Relaxed structures: P63/mmc Nb2AlC(0001) on Fm-3m Cu(111)

9 cells of Nb2AlC(0001) on 13 of Cu(111), with [2-1-10] along [3-41]; the film is strained by −2.0% and −2.0% in the plane and +1.6% along its normal. The learned potential PET-MAD placed the film on the substrate, for up to three pairs of terminations. DFT then relaxed up to 6 Å on each side of the interface, with the rest of the substrate held and the rest of the film rigid, and the same atoms of each slab alone.

The interface (18 Al, 18 C, 78 Cu and 36 Nb atoms), relaxed in r2SCAN+rVV10:
150
Lattice="-2.5239 8.7432 0 -6.3098 -6.5574 0 0 0 38.4" pbc="T T F"
Cu -6.309 -3.648 7.026
Cu -3.785 -3.648 7.026
Cu -7.571 -1.462 7.026
Cu -5.047 -1.462 7.026
Cu -2.523 -1.462 7.026
Cu -6.309 0.724 7.026
Cu -3.785 0.724 7.026
Cu -1.261 0.724 7.026
Cu -7.571 2.909 7.026
Cu -5.047 2.909 7.026
Cu -2.523 2.909 7.026
Cu -3.785 5.095 7.026
Cu -2.523 7.281 7.026
Cu -6.31 -5.106 9.053
Cu -5.048 -2.92 9.053
Cu -6.31 -0.734 9.053
Cu -3.786 -0.734 9.053
Cu -1.262 -0.734 9.053
Cu -7.572 1.452 9.053
Cu -5.048 1.452 9.053
Cu -2.524 1.452 9.053
Cu -6.31 3.638 9.053
Cu -3.786 3.638 9.053
Cu -1.262 3.638 9.053
Cu -5.048 5.823 9.053
Cu -2.524 5.823 9.053
Cu -5.043 -4.369 11.086
Cu -6.305 -2.184 11.086
Cu -3.781 -2.184 11.086
Cu -7.567 0.002 11.086
Cu -5.043 0.002 11.086
Cu -2.519 0.002 11.086
Cu -8.829 2.188 11.086
Cu -6.305 2.188 11.086
Cu -3.781 2.188 11.086
Cu -1.257 2.188 11.086
Cu -5.043 4.374 11.086
Cu -2.519 4.374 11.086
Cu -3.781 6.559 11.086
Cu -2.513 -1.46 13.147
Cu -6.326 0.725 13.128
Cu -3.777 0.725 13.11
Cu -1.25 0.734 13.13
Cu -7.587 2.923 13.145
Cu -5.058 2.923 13.112
Cu -2.513 2.937 13.112
Cu -3.778 5.127 13.128
Cu -2.526 7.297 13.14
Cu -6.304 -3.629 13.168
Cu -3.782 -3.637 13.169
Cu -5.041 -1.456 13.167
Cu -7.564 -1.437 13.151
Cu -5.045 1.429 15.093
Cu -2.496 1.499 15.108
Cu -3.815 3.69 15.101
Cu -6.35 -5.066 15.242
Cu -5.035 -2.904 15.248
Cu -6.266 -0.7 15.243
Cu -3.704 -0.738 15.186
Cu -1.233 -0.71 15.206
Cu -7.586 1.448 15.197
Cu -6.367 3.6 15.192
Cu -1.272 3.738 15.204
Cu -5.035 5.812 15.239
Cu -2.527 5.875 15.215
Cu -3.812 2.229 17.002
Cu -2.296 0.245 17.243
Cu -6.228 1.901 17.222
Cu -5.154 -4.384 17.336
Cu -3.711 -2.236 17.329
Cu -6.247 -2.106 17.343
Cu -7.58 -0.109 17.32
Cu -4.743 -0.045 17.253
Cu -8.699 2.194 17.312
Cu -1.366 2.478 17.275
Cu -5.263 4.2 17.26
Cu -2.816 4.479 17.258
Cu -3.833 6.683 17.326
Nb -3.708 2.174 19.506
Nb -6.677 2.932 19.541
Nb -4.976 -2.927 19.585
Nb -2.877 -0.769 19.564
Nb -5.855 -0.019 19.559
Nb -0.75 1.428 19.553
Nb -1.596 4.372 19.557
Nb -4.539 5.122 19.561
Nb -2.454 7.28 19.571
C -6.664 -3.427 20.805
C -4.566 -1.226 20.806
C -7.511 -0.51 20.828
C -2.461 0.951 20.779
C -5.397 1.683 20.769
C -8.339 2.406 20.819
C -3.296 3.857 20.783
C -6.229 4.596 20.809
C -4.139 6.784 20.832
Nb -5.399 -4.644 22.088
Nb -3.3 -2.459 22.093
Nb -6.243 -1.731 22.091
Nb -1.2 -0.266 22.086
Nb -4.142 0.465 22.071
Nb -7.077 1.19 22.084
Nb -2.04 2.639 22.071
Nb -4.975 3.364 22.069
Nb -2.878 5.547 22.091
Al -4.978 -2.935 24.356
Al -2.875 -0.749 24.356
Al -5.82 -0.02 24.356
Al -0.772 1.437 24.356
Al -3.716 2.165 24.356
Al -6.661 2.894 24.356
Al -1.613 4.351 24.356
Al -4.558 5.08 24.356
Al -2.454 7.265 24.356
Nb -5.4 -4.633 26.617
Nb -3.296 -2.447 26.617
Nb -6.241 -1.718 26.617
Nb -1.193 -0.261 26.617
Nb -4.138 0.467 26.617
Nb -7.082 1.196 26.617
Nb -2.034 2.653 26.617
Nb -4.979 3.382 26.617
Nb -2.876 5.568 26.617
C -6.663 -3.42 27.895
C -4.559 -1.234 27.895
C -7.504 -0.505 27.895
C -2.456 0.952 27.895
C -5.401 1.681 27.895
C -8.345 2.409 27.895
C -3.298 3.866 27.895
C -6.242 4.595 27.895
C -4.139 6.781 27.895
Nb -4.98 -2.935 29.157
Nb -2.877 -0.75 29.157
Nb -5.821 -0.021 29.157
Nb -0.773 1.436 29.157
Nb -3.718 2.165 29.157
Nb -6.662 2.893 29.157
Nb -1.615 4.351 29.157
Nb -4.559 5.079 29.157
Nb -2.456 7.265 29.157
Al -5.397 -4.634 31.411
Al -3.293 -2.448 31.411
Al -6.238 -1.719 31.411
Al -1.19 -0.262 31.411
Al -4.135 0.466 31.411
Al -7.079 1.195 31.411
Al -2.031 2.652 31.411
Al -4.976 3.381 31.411
Al -2.873 5.566 31.411

The strained slab of P63/mmc Nb2AlC(0001) alone (18 Al, 18 C and 36 Nb atoms), relaxed in r2SCAN+rVV10:
72
Lattice="-2.5239 8.7432 0 -6.3098 -6.5574 0 0 0 25.6" pbc="T T F"
Nb -4.959 -2.93 6.866
Nb -2.856 -0.745 6.866
Nb -5.801 -0.016 6.866
Nb -0.753 1.441 6.866
Nb -3.697 2.17 6.866
Nb -6.642 2.898 6.866
Nb -1.594 4.356 6.866
Nb -4.539 5.084 6.866
Nb -2.435 7.27 6.866
C -6.646 -3.43 8.093
C -4.542 -1.245 8.093
C -7.487 -0.516 8.093
C -2.439 0.941 8.093
C -5.383 1.67 8.093
C -8.328 2.398 8.093
C -3.28 3.856 8.093
C -6.225 4.584 8.093
C -4.122 6.77 8.093
Nb -5.386 -4.654 9.376
Nb -3.283 -2.469 9.376
Nb -6.227 -1.74 9.376
Nb -1.179 -0.283 9.376
Nb -4.124 0.446 9.376
Nb -7.069 1.174 9.376
Nb -2.021 2.632 9.376
Nb -4.965 3.36 9.376
Nb -2.862 5.546 9.376
Al -4.963 -2.945 11.652
Al -2.859 -0.759 11.652
Al -5.804 -0.03 11.652
Al -0.756 1.427 11.652
Al -3.7 2.155 11.652
Al -6.645 2.884 11.652
Al -1.597 4.341 11.652
Al -4.542 5.07 11.652
Al -2.439 7.255 11.652
Nb -5.384 -4.643 13.913
Nb -3.281 -2.457 13.913
Nb -6.225 -1.728 13.913
Nb -1.177 -0.271 13.913
Nb -4.122 0.457 13.913
Nb -7.066 1.186 13.913
Nb -2.019 2.643 13.913
Nb -4.963 3.372 13.913
Nb -2.86 5.558 13.913
C -6.647 -3.429 15.191
C -4.544 -1.244 15.191
C -7.488 -0.515 15.191
C -2.44 0.942 15.191
C -5.385 1.671 15.191
C -8.33 2.399 15.191
C -3.282 3.856 15.191
C -6.226 4.585 15.191
C -4.123 6.771 15.191
Nb -4.964 -2.945 16.453
Nb -2.861 -0.76 16.453
Nb -5.805 -0.031 16.453
Nb -0.757 1.426 16.453
Nb -3.702 2.155 16.453
Nb -6.647 2.883 16.453
Nb -1.599 4.341 16.453
Nb -4.543 5.069 16.453
Nb -2.44 7.255 16.453
Al -5.381 -4.644 18.707
Al -3.277 -2.458 18.707
Al -6.222 -1.729 18.707
Al -1.174 -0.272 18.707
Al -4.119 0.456 18.707
Al -7.063 1.185 18.707
Al -2.015 2.642 18.707
Al -4.96 3.371 18.707
Al -2.857 5.556 18.707

The interface (18 Al, 18 C, 78 Cu and 36 Nb atoms), relaxed in r2SCAN+rVV10:
150
Lattice="-2.5239 8.7432 0 -6.3098 -6.5574 0 0 0 38.4" pbc="T T F"
Cu -6.309 -3.648 7.153
Cu -3.785 -3.648 7.153
Cu -7.571 -1.462 7.153
Cu -5.047 -1.462 7.153
Cu -2.523 -1.462 7.153
Cu -6.309 0.724 7.153
Cu -3.785 0.724 7.153
Cu -1.261 0.724 7.153
Cu -7.571 2.909 7.153
Cu -5.047 2.909 7.153
Cu -2.523 2.909 7.153
Cu -3.785 5.095 7.153
Cu -2.523 7.281 7.153
Cu -6.31 -5.106 9.18
Cu -5.048 -2.92 9.18
Cu -6.31 -0.734 9.18
Cu -3.786 -0.734 9.18
Cu -1.262 -0.734 9.18
Cu -7.572 1.452 9.18
Cu -5.048 1.452 9.18
Cu -2.524 1.452 9.18
Cu -6.31 3.638 9.18
Cu -3.786 3.638 9.18
Cu -1.262 3.638 9.18
Cu -5.048 5.823 9.18
Cu -2.524 5.823 9.18
Cu -5.043 -4.369 11.213
Cu -6.305 -2.184 11.213
Cu -3.781 -2.184 11.213
Cu -7.567 0.002 11.213
Cu -5.043 0.002 11.213
Cu -2.519 0.002 11.213
Cu -8.829 2.188 11.213
Cu -6.305 2.188 11.213
Cu -3.781 2.188 11.213
Cu -1.257 2.188 11.213
Cu -5.043 4.374 11.213
Cu -2.519 4.374 11.213
Cu -3.781 6.559 11.213
Cu -6.316 -3.64 13.243
Cu -3.777 -3.643 13.243
Cu -5.046 -1.434 13.24
Cu -3.779 0.748 13.247
Cu -5.043 2.914 13.244
Cu -2.532 2.922 13.245
Cu -7.585 -1.437 13.263
Cu -2.514 -1.446 13.27
Cu -6.314 0.746 13.268
Cu -1.265 0.729 13.276
Cu -7.576 2.904 13.268
Cu -3.784 5.108 13.277
Cu -2.526 7.292 13.308
Cu -5.04 -2.891 15.217
Cu -6.284 -5.097 15.294
Cu -6.34 -0.712 15.278
Cu -3.789 -0.659 15.27
Cu -5.044 1.471 15.301
Cu -2.522 1.495 15.313
Cu -6.279 3.64 15.262
Cu -3.806 3.65 15.307
Cu -1.296 3.641 15.256
Cu -5.053 5.874 15.304
Cu -1.256 -0.686 15.386
Cu -7.566 1.449 15.381
Cu -2.562 5.837 15.383
Cu -4.952 -4.309 17.24
Cu -6.338 -2.246 17.203
Cu -3.861 -2.067 17.255
Cu -5.17 -0.009 17.344
Cu -1.16 2.153 17.35
Cu -2.567 0.085 17.415
Cu -6.263 2.233 17.4
Cu -3.803 2.19 17.44
Cu -2.54 4.287 17.396
Cu -5.039 4.488 17.366
Cu -7.638 -0.109 17.494
Cu -8.73 2.213 17.508
Cu -3.867 6.653 17.513
Al -5.67 -4.739 19.477
Al -3.24 -2.659 19.48
Al -6.245 -1.557 19.473
Al -1.29 -0.378 19.524
Al -4.095 0.433 19.49
Al -7.187 1.224 19.514
Al -2.179 2.675 19.492
Al -5.076 3.251 19.491
Al -2.883 5.546 19.515
Nb -6.739 -3.474 21.732
Nb -4.612 -1.304 21.731
Nb -6.324 4.512 21.734
Nb -7.569 -0.562 21.761
Nb -2.52 0.887 21.759
Nb -5.471 1.606 21.752
Nb -8.426 2.337 21.767
Nb -3.374 3.804 21.755
Nb -4.203 6.705 21.766
C -5.048 -2.994 22.997
C -2.942 -0.807 23.017
C -5.879 -0.086 23.015
C -0.841 1.39 23.015
C -3.786 2.107 23.016
C -6.731 2.83 23.015
C -1.685 4.296 23.012
C -4.639 5.016 23.016
C -2.524 7.206 23.031
Nb -5.467 -4.682 24.28
Nb -3.368 -2.503 24.281
Nb -6.304 -1.775 24.279
Nb -1.261 -0.311 24.292
Nb -4.202 0.412 24.286
Nb -7.145 1.141 24.29
Nb -2.101 2.604 24.285
Nb -5.049 3.326 24.286
Nb -2.945 5.512 24.29
Al -6.731 -3.477 26.557
Al -4.628 -1.291 26.557
Al -7.572 -0.563 26.557
Al -2.524 0.895 26.557
Al -5.469 1.623 26.557
Al -8.414 2.352 26.557
Al -3.366 3.809 26.557
Al -6.31 4.538 26.557
Al -4.207 6.723 26.557
Nb -5.466 -4.693 28.818
Nb -3.363 -2.507 28.818
Nb -6.307 -1.778 28.818
Nb -1.26 -0.321 28.818
Nb -4.204 0.407 28.818
Nb -7.149 1.136 28.818
Nb -2.101 2.593 28.818
Nb -5.045 3.322 28.818
Nb -2.942 5.508 28.818
C -5.047 -2.995 30.13
C -2.944 -0.809 30.13
C -5.888 -0.08 30.13
C -0.841 1.377 30.13
C -3.785 2.106 30.13
C -6.73 2.834 30.13
C -1.682 4.291 30.13
C -4.626 5.02 30.13
C -2.523 7.206 30.13
Nb -6.728 -3.478 31.315
Nb -4.625 -1.292 31.315
Nb -7.57 -0.563 31.315
Nb -2.522 0.894 31.315
Nb -5.466 1.622 31.315
Nb -8.411 2.351 31.315
Nb -3.363 3.808 31.315
Nb -6.308 4.537 31.315
Nb -4.204 6.723 31.315

The strained slab of P63/mmc Nb2AlC(0001) alone (18 Al, 18 C and 36 Nb atoms), relaxed in r2SCAN+rVV10:
72
Lattice="-2.5239 8.7432 0 -6.3098 -6.5574 0 0 0 25.6" pbc="T T F"
Al -5.463 -4.692 6.886
Al -3.36 -2.506 6.887
Al -6.305 -1.778 6.887
Al -1.257 -0.32 6.887
Al -4.202 0.408 6.887
Al -7.146 1.137 6.887
Al -2.098 2.594 6.887
Al -5.043 3.323 6.887
Al -2.939 5.508 6.886
Nb -6.733 -3.5 9.143
Nb -4.63 -1.314 9.144
Nb -7.574 -0.585 9.144
Nb -2.526 0.872 9.143
Nb -5.471 1.601 9.143
Nb -8.416 2.329 9.144
Nb -3.368 3.786 9.143
Nb -6.312 4.515 9.144
Nb -4.209 6.701 9.143
C -5.048 -3.007 10.412
C -2.945 -0.821 10.412
C -5.89 -0.092 10.412
C -0.842 1.365 10.412
C -3.786 2.093 10.412
C -6.731 2.822 10.412
C -1.683 4.279 10.412
C -4.628 5.008 10.412
C -2.524 7.194 10.412
Nb -5.467 -4.699 11.68
Nb -3.364 -2.513 11.68
Nb -6.308 -1.785 11.68
Nb -1.26 -0.328 11.68
Nb -4.205 0.401 11.68
Nb -7.149 1.129 11.68
Nb -2.102 2.587 11.68
Nb -5.046 3.315 11.68
Nb -2.943 5.501 11.68
Al -6.733 -3.49 13.948
Al -4.629 -1.304 13.948
Al -7.574 -0.576 13.948
Al -2.526 0.882 13.948
Al -5.471 1.61 13.948
Al -8.415 2.339 13.948
Al -3.367 3.796 13.948
Al -6.312 4.525 13.948
Al -4.209 6.71 13.948
Nb -5.468 -4.706 16.209
Nb -3.365 -2.52 16.209
Nb -6.309 -1.791 16.209
Nb -1.261 -0.334 16.209
Nb -4.206 0.394 16.209
Nb -7.15 1.123 16.209
Nb -2.103 2.58 16.209
Nb -5.047 3.309 16.209
Nb -2.944 5.495 16.209
C -5.049 -3.008 17.522
C -2.945 -0.822 17.522
C -5.89 -0.093 17.522
C -0.842 1.364 17.522
C -3.787 2.093 17.522
C -6.731 2.821 17.522
C -1.684 4.278 17.522
C -4.628 5.007 17.522
C -2.525 7.193 17.522
Nb -6.73 -3.491 18.706
Nb -4.627 -1.305 18.706
Nb -7.571 -0.576 18.706
Nb -2.523 0.881 18.706
Nb -5.468 1.609 18.706
Nb -8.413 2.338 18.706
Nb -3.365 3.795 18.706
Nb -6.309 4.524 18.706
Nb -4.206 6.71 18.706
